Relaxed structures: C2/m NbAs2(001) on P42/mnm RuO2(100)

6 cells of NbAs2(001) on 7 of RuO2(100), with [150] along [02-1]; the film is strained by +4.9% and −3.0% in the plane and −0.5% along its normal. The learned potential PET-MAD placed the film on the substrate, for up to three pairs of terminations. DFT then relaxed up to 6 Å on each side of the interface, with the rest of the substrate held and the rest of the film rigid, and the same atoms of each slab alone.

The interface (48 As, 24 Nb, 84 O and 42 Ru atoms), relaxed in r2SCAN+rVV10:
198
Lattice="3.1103 8.9371 0 -9.3307 4.4686 0 0 0 40.32" pbc="T T F"
O -3.111 1.589 7.027
O -0.001 1.589 7.027
O -6.221 6.058 7.027
O -3.111 6.058 7.027
O -0.001 6.058 7.027
O -6.221 10.526 7.027
O -3.111 10.526 7.027
Ru -1.556 2.157 7.955
Ru -7.776 6.625 7.955
Ru -4.666 6.625 7.955
Ru -1.556 6.625 7.955
Ru 1.555 6.625 7.955
Ru -4.666 11.094 7.955
Ru -1.556 11.094 7.955
O -6.219 3.132 8.8
O -3.109 3.132 8.8
O 0.001 3.132 8.8
O -6.219 7.601 8.8
O -3.109 7.601 8.8
O 0.001 7.601 8.8
O -6.219 12.069 8.8
O -1.555 0.871 9.327
O -7.775 5.34 9.327
O -4.665 5.34 9.327
O -1.555 5.34 9.327
O 1.555 5.34 9.327
O -4.665 9.808 9.327
O -1.555 9.808 9.327
Ru 0 0.006 10.196
Ru -6.22 4.475 10.196
Ru -3.11 4.475 10.196
Ru 0 4.475 10.196
Ru -6.22 8.943 10.196
Ru -3.11 8.943 10.196
Ru 0 8.943 10.196
O -4.665 3.604 11.065
O -1.554 3.604 11.065
O -7.775 8.073 11.065
O -4.665 8.073 11.065
O -1.554 8.073 11.065
O 1.556 8.073 11.065
O -4.665 12.541 11.065
O 0.001 1.369 11.575
O -6.22 5.838 11.575
O -3.11 5.838 11.575
O 0.001 5.838 11.575
O -6.22 10.306 11.575
O -3.11 10.306 11.575
O 0.001 10.306 11.575
Ru -4.665 2.234 12.439
Ru -1.555 2.234 12.439
Ru -7.776 6.703 12.439
Ru -4.665 6.703 12.439
Ru -1.555 6.703 12.439
Ru 1.555 6.703 12.439
Ru -4.665 11.171 12.439
O -6.221 3.104 13.308
O -3.11 3.104 13.308
O 0 3.104 13.308
O -6.221 7.572 13.308
O -3.11 7.572 13.308
O 0 7.572 13.308
O -6.221 12.041 13.308
O -1.555 0.869 13.804
O -7.776 5.338 13.804
O -4.665 5.338 13.804
O -1.555 5.338 13.804
O 1.555 5.338 13.804
O -4.665 9.806 13.804
O -1.555 9.806 13.804
Ru -6.213 4.483 14.647
Ru -0.015 0.015 14.654
Ru 0.01 4.449 14.677
Ru -3.101 4.458 14.665
Ru -6.218 8.921 14.68
Ru -3.115 8.93 14.68
Ru -0.009 8.933 14.675
O -4.651 3.618 15.519
O -1.547 3.581 15.542
O -7.769 8.028 15.55
O -1.563 8.05 15.545
O 1.541 8.071 15.532
O -4.671 12.606 15.495
O -4.667 8.037 15.552
O 0.029 5.808 16.043
O -6.206 10.351 15.989
O -3.118 10.373 15.976
O -0.027 1.336 16.076
O -6.219 5.777 16.089
O -3.098 5.78 16.078
O -0.025 10.308 16.054
Ru -4.665 11.302 16.828
Ru -1.582 2.239 16.94
Ru -4.705 2.295 16.9
Ru -4.659 6.659 16.938
Ru -1.521 6.676 16.91
Ru 1.591 6.717 16.907
Ru -7.794 6.652 16.957
O -6.222 3.214 17.742
O -6.252 7.531 17.732
O -3.088 7.552 17.691
O 0.036 7.555 17.725
O -6.233 12.116 17.722
O -3.146 3.109 17.759
O 0.025 3.109 17.755
O -4.629 9.877 18.067
O 1.643 5.374 18.293
O -1.673 9.841 18.253
O -1.647 0.936 18.365
O -4.639 5.407 18.44
O -1.463 5.351 18.373
O -7.834 5.402 18.464
Ru -3.25 8.913 18.983
Ru -6.018 8.963 18.962
Ru -0.181 8.926 19.056
Ru -6.251 4.432 19.249
Ru 0.174 4.418 19.17
Ru -3.006 4.451 19.155
Ru 2.992 8.967 19.215
O -1.75 7.725 19.803
O -1.349 3.392 19.938
O 1.347 7.898 19.891
O -4.618 3.365 19.952
O -4.771 12.341 19.981
O -7.536 7.876 20.139
O -4.623 9.572 20.434
Nb 0.071 2.619 20.985
Nb -4.317 4.585 21.418
Nb 1.057 9.05 21.409
Nb -3.985 11.307 21.372
Nb -1.768 6.913 21.46
Nb -6.351 9.072 21.464
As 0.16 5.132 22.013
As -7.007 5.154 21.984
As -1.734 9.521 22.034
As -4.445 7.21 22.061
As -2.505 2.712 22.156
As -6.512 11.666 22.196
As -0.547 0.936 23.473
As -5.26 3.102 23.49
As -2.697 5.337 23.543
As -7.321 7.567 23.489
As -0.035 7.591 23.502
As -4.72 9.825 23.597
Nb -0.673 3.472 24.034
Nb -5.337 5.71 24.102
Nb 1.927 5.696 24.135
Nb -2.75 7.947 24.089
Nb -4.779 12.447 24.068
Nb -0.167 10.163 24.155
As -2.508 2.995 25.965
As -7.188 5.227 25.974
As 0.047 5.203 25.961
As -4.603 7.449 25.972
As -2.015 9.692 25.981
As -6.665 11.933 25.959
As 0.357 2.427 26.348
As -4.308 4.661 26.348
As -1.717 6.895 26.348
As -6.382 9.13 26.348
As 0.875 9.129 26.348
As -3.79 11.364 26.348
Nb -1.513 1.938 28.213
Nb -6.179 4.172 28.213
Nb 1.079 4.172 28.213
Nb -3.587 6.406 28.213
Nb -0.995 8.64 28.213
Nb -5.66 10.875 28.213
As -4.212 2.317 28.757
As -8.878 4.551 28.757
As -1.621 4.551 28.757
As -6.286 6.785 28.757
As 0.971 6.785 28.757
As -3.694 9.02 28.757
As 0.086 2.729 30.333
As -4.579 4.963 30.333
As -1.987 7.197 30.333
As -6.652 9.431 30.333
As 0.605 9.431 30.333
As -4.061 11.666 30.333
Nb -2.613 3.102 30.821
Nb -7.278 5.336 30.821
Nb -0.021 5.336 30.821
Nb -4.686 7.57 30.821
Nb 2.571 7.57 30.821
Nb -2.094 9.804 30.821
As -4.43 2.571 32.861
As -9.095 4.805 32.861
As -1.838 4.805 32.861
As -6.503 7.039 32.861
As 0.754 7.039 32.861
As -3.912 9.273 32.861
As -2.015 2.416 33.296
As -6.68 4.65 33.296
As 0.577 4.65 33.296
As -4.088 6.884 33.296
As -1.496 9.119 33.296
As -6.162 11.353 33.296

The strained slab of C2/m NbAs2(001) alone (48 As and 24 Nb atoms), relaxed in r2SCAN+rVV10:
72
Lattice="3.1103 8.9371 0 -9.3307 4.4686 0 0 0 25.6" pbc="T T F"
As -1.732 2.198 7.014
As -6.398 4.431 7.014
As 0.859 4.431 7.014
As -3.806 6.666 7.014
As -1.215 8.9 7.014
As -5.879 11.135 7.014
Nb -3.61 3.97 7.362
Nb -8.278 6.202 7.361
Nb -1.02 6.202 7.361
Nb -5.684 8.438 7.362
Nb 1.573 8.438 7.362
Nb -3.094 10.671 7.361
As -0.518 0.916 9.198
As -5.183 3.151 9.196
As -2.591 5.385 9.198
As -7.257 7.619 9.196
As 0 7.619 9.196
As -4.665 9.853 9.198
Nb -0.688 3.578 9.332
Nb -5.355 5.813 9.332
Nb 1.903 5.813 9.332
Nb -2.762 8.047 9.332
Nb -0.171 10.282 9.332
Nb -4.835 12.515 9.332
As -2.498 3.023 11.251
As -7.163 5.258 11.251
As 0.094 5.258 11.251
As -4.572 7.492 11.251
As -1.979 9.727 11.251
As -6.645 11.961 11.251
As 0.358 2.505 11.659
As -4.308 4.739 11.659
As -1.716 6.973 11.659
As -6.381 9.208 11.659
As 0.876 9.208 11.659
As -3.789 11.442 11.659
Nb -1.513 2.016 13.525
Nb -6.178 4.25 13.525
Nb 1.079 4.25 13.525
Nb -3.586 6.484 13.525
Nb -0.994 8.719 13.525
Nb -5.66 10.953 13.525
As -4.212 2.395 14.068
As -8.877 4.629 14.068
As -1.62 4.629 14.068
As -6.285 6.863 14.068
As 0.972 6.863 14.068
As -3.693 9.098 14.068
As 0.087 2.807 15.644
As -4.578 5.041 15.644
As -1.986 7.275 15.644
As -6.652 9.509 15.644
As 0.606 9.509 15.644
As -4.06 11.744 15.644
Nb -2.612 3.18 16.132
Nb -7.278 5.414 16.132
Nb -0.02 5.414 16.132
Nb -4.686 7.648 16.132
Nb 2.571 7.648 16.132
Nb -2.094 9.882 16.132
As -4.429 2.649 18.173
As -9.095 4.883 18.173
As -1.837 4.883 18.173
As -6.503 7.117 18.173
As 0.754 7.117 18.173
As -3.911 9.351 18.173
As -2.014 2.494 18.608
As -6.68 4.728 18.608
As 0.578 4.728 18.608
As -4.088 6.963 18.608
As -1.496 9.197 18.608
As -6.161 11.431 18.608

The interface (48 As, 24 Nb, 84 O and 42 Ru atoms), relaxed in r2SCAN+rVV10:
198
Lattice="3.1103 8.9371 0 -9.3307 4.4686 0 0 0 40.32" pbc="T T F"
O -3.111 1.589 7.021
O -0.001 1.589 7.021
O -6.221 6.058 7.021
O -3.111 6.058 7.021
O -0.001 6.058 7.021
O -6.221 10.526 7.021
O -3.111 10.526 7.021
Ru -1.556 2.157 7.949
Ru -7.776 6.625 7.949
Ru -4.666 6.625 7.949
Ru -1.556 6.625 7.949
Ru 1.555 6.625 7.949
Ru -4.666 11.094 7.949
Ru -1.556 11.094 7.949
O -6.219 3.132 8.794
O -3.109 3.132 8.794
O 0.001 3.132 8.794
O -6.219 7.601 8.794
O -3.109 7.601 8.794
O 0.001 7.601 8.794
O -6.219 12.069 8.794
O -1.555 0.871 9.321
O -7.775 5.34 9.321
O -4.665 5.34 9.321
O -1.555 5.34 9.321
O 1.555 5.34 9.321
O -4.665 9.808 9.321
O -1.555 9.808 9.321
Ru 0 0.006 10.19
Ru -6.22 4.475 10.19
Ru -3.11 4.475 10.19
Ru 0 4.475 10.19
Ru -6.22 8.943 10.19
Ru -3.11 8.943 10.19
Ru 0 8.943 10.19
O -4.665 3.604 11.059
O -1.554 3.604 11.059
O -7.775 8.073 11.059
O -4.665 8.073 11.059
O -1.554 8.073 11.059
O 1.556 8.073 11.059
O -4.665 12.541 11.059
O 0.001 1.369 11.569
O -6.22 5.838 11.569
O -3.11 5.838 11.569
O 0.001 5.838 11.569
O -6.22 10.306 11.569
O -3.11 10.306 11.569
O 0.001 10.306 11.569
Ru -4.665 2.234 12.433
Ru -1.555 2.234 12.433
Ru -7.776 6.703 12.433
Ru -4.665 6.703 12.433
Ru -1.555 6.703 12.433
Ru 1.555 6.703 12.433
Ru -4.665 11.171 12.433
O -6.221 3.104 13.302
O -3.11 3.104 13.302
O 0 3.104 13.302
O -6.221 7.572 13.302
O -3.11 7.572 13.302
O 0 7.572 13.302
O -6.221 12.041 13.302
O -1.555 0.869 13.798
O -7.776 5.338 13.798
O -4.665 5.338 13.798
O -1.555 5.338 13.798
O 1.555 5.338 13.798
O -4.665 9.806 13.798
O -1.555 9.806 13.798
Ru -9.322 4.478 14.669
Ru -6.218 4.471 14.675
Ru -3.114 4.463 14.665
Ru 0 4.454 14.663
Ru -6.226 8.924 14.657
Ru -3.116 8.937 14.658
Ru 0.002 8.952 14.656
O -4.663 3.595 15.534
O -4.683 8.071 15.549
O -1.564 8.1 15.522
O 1.556 8.095 15.517
O -4.657 12.53 15.538
O -1.551 3.602 15.555
O -7.777 8.069 15.56
O -3.133 5.864 15.98
O -0.017 5.864 15.961
O -6.218 10.316 15.974
O -3.111 10.28 16.041
O 0.011 10.306 16.04
O 0.026 1.375 16.062
O -6.221 5.835 16.056
Ru -1.583 6.726 16.839
Ru 1.561 6.716 16.82
Ru -1.533 2.237 16.933
Ru -4.654 6.724 16.93
Ru -4.689 11.144 16.897
Ru -1.555 11.159 16.908
Ru -7.751 6.717 16.966
O -6.224 3.072 17.719
O -0.015 7.531 17.66
O -6.216 12.049 17.713
O -3.1 3.074 17.779
O -3.142 7.585 17.779
O 0.021 3.07 17.869
O -6.186 7.525 17.874
O -1.577 5.287 18.128
O 1.538 5.277 18.078
O -1.6 0.855 18.247
O -4.574 5.306 18.23
O -1.623 9.844 18.33
O -4.839 9.852 18.336
O -7.726 5.383 18.353
Ru -6.148 4.422 19.023
Ru -0.078 8.878 19.008
Ru -0.009 0.01 19.123
Ru 0.011 4.66 19.123
Ru -2.986 4.423 19.163
Ru -3.269 9.035 19.199
Ru -6.409 8.941 19.309
O 1.551 7.755 19.715
O -1.682 7.901 19.857
O -4.537 3.285 19.994
O -4.561 12.456 20.009
O -4.796 8.165 20.327
O -1.438 3.457 20.522
As 1.505 6.146 20.513
As -1.237 6.326 20.56
O -7.316 7.695 20.625
As -0.429 1.889 20.66
As -3.761 10.999 20.701
As -4.673 4.864 21.003
As 0.175 9.449 21.311
Nb -4.704 9.116 22.032
Nb -2.388 4.656 22.341
Nb -7.298 7.008 22.342
Nb -4.999 2.554 22.435
Nb -0.473 0.35 22.584
Nb 0.196 7.073 22.649
As -7.059 4.426 23.042
As -1.908 8.881 23.019
As -6.443 11.129 23.046
As 0.256 4.406 23.126
As -4.428 6.631 23.091
As -2.348 2.195 23.221
As -6.224 8.526 24.391
As -4.156 4.089 24.476
As -1.605 6.283 24.465
As -3.593 10.775 24.483
As 0.517 1.836 24.589
As 1.056 8.553 24.653
Nb -6.14 5.939 25.09
Nb 1.167 5.936 25.125
Nb -3.576 8.203 25.076
Nb -0.965 10.4 25.122
Nb -5.577 12.642 25.14
Nb -1.437 3.743 25.166
As -2.185 1.963 26.989
As -6.85 4.197 26.989
As 0.407 4.197 26.989
As -4.258 6.432 26.989
As -1.667 8.666 26.989
As -6.332 10.9 26.989
As -0.416 0.326 27.362
As -5.081 2.56 27.362
As -2.49 4.794 27.362
As -7.155 7.028 27.362
As 0.102 7.028 27.362
As -4.563 9.263 27.362
Nb -3.211 3.032 29.221
Nb -7.877 5.266 29.221
Nb -0.62 5.266 29.221
Nb -5.285 7.501 29.221
Nb 1.972 7.501 29.221
Nb -2.693 9.735 29.221
As -0.511 2.647 29.772
As -5.177 4.881 29.772
As -2.585 7.115 29.772
As -7.25 9.349 29.772
As 0.007 9.349 29.772
As -4.659 11.584 29.772
As -2.188 4.474 31.384
As -6.853 6.709 31.384
As 0.404 6.709 31.384
As -4.261 8.943 31.384
As 2.996 8.943 31.384
As -1.669 11.177 31.384
Nb -2.126 1.839 31.843
Nb -6.792 4.073 31.843
Nb 0.465 4.073 31.843
Nb -4.2 6.307 31.843
Nb -1.608 8.541 31.843
Nb -6.273 10.776 31.843
As 0.035 1.834 33.306
As -4.631 4.068 33.306
As -2.039 6.302 33.306
As -6.704 8.537 33.306
As 0.553 8.537 33.306
As -4.112 10.771 33.306

The strained slab of C2/m NbAs2(001) alone (48 As and 24 Nb atoms), relaxed in r2SCAN+rVV10:
72
Lattice="3.1103 8.9371 0 -9.3307 4.4686 0 0 0 25.92" pbc="T T F"
As -4.385 4.315 6.638
As -1.915 6.866 6.706
As -0.358 4.954 6.801
As -7.969 5.523 6.91
As -3.122 9.746 6.974
As 0.4 9.419 7.079
Nb -4.921 2.632 8.303
Nb -2.636 4.923 8.36
Nb -0.588 0.362 8.467
Nb -0.044 7.146 8.477
Nb -7.202 7.13 8.666
Nb -4.768 9.578 8.835
As -6.758 11.204 8.845
As -7.018 4.368 8.992
As -4.564 6.837 8.978
As -2.421 2.265 9.061
As 0.198 4.417 9.15
As -1.895 8.911 9.138
As 0.412 1.845 10.524
As -4.234 4.142 10.466
As -1.638 6.381 10.511
As 0.955 8.603 10.573
As -6.304 8.591 10.737
As -3.614 10.852 10.674
Nb -6.204 6.009 11.05
Nb -1.547 3.787 11.114
Nb 1.073 6.006 11.126
Nb -3.619 8.212 11.121
Nb -0.984 10.509 11.119
Nb -5.673 12.65 11.052
As -2.252 2.011 12.98
As -6.918 4.245 12.98
As 0.339 4.245 12.98
As -4.326 6.479 12.98
As -1.734 8.714 12.98
As -6.399 10.948 12.98
As -0.484 0.373 13.354
As -5.149 2.607 13.354
As -2.557 4.842 13.354
As -7.223 7.076 13.354
As 0.035 7.076 13.354
As -4.631 9.31 13.354
Nb -3.279 3.08 15.212
Nb -7.944 5.314 15.212
Nb -0.687 5.314 15.212
Nb -5.353 7.548 15.212
Nb 1.905 7.548 15.212
Nb -2.761 9.783 15.212
As -0.579 2.694 15.764
As -5.245 4.929 15.764
As -2.653 7.163 15.764
As -7.318 9.397 15.764
As -0.061 9.397 15.764
As -4.726 11.631 15.764
As -2.255 4.522 17.376
As -6.921 6.756 17.376
As 0.337 6.756 17.376
As -4.329 8.991 17.376
As 2.928 8.991 17.376
As -1.737 11.225 17.376
Nb -2.194 1.886 17.834
Nb -6.859 4.121 17.834
Nb 0.398 4.121 17.834
Nb -4.268 6.355 17.834
Nb -1.676 8.589 17.834
Nb -6.341 10.823 17.834
As -0.033 1.881 19.298
As -4.698 4.116 19.298
As -2.107 6.35 19.298
As -6.772 8.584 19.298
As 0.485 8.584 19.298
As -4.18 10.819 19.298
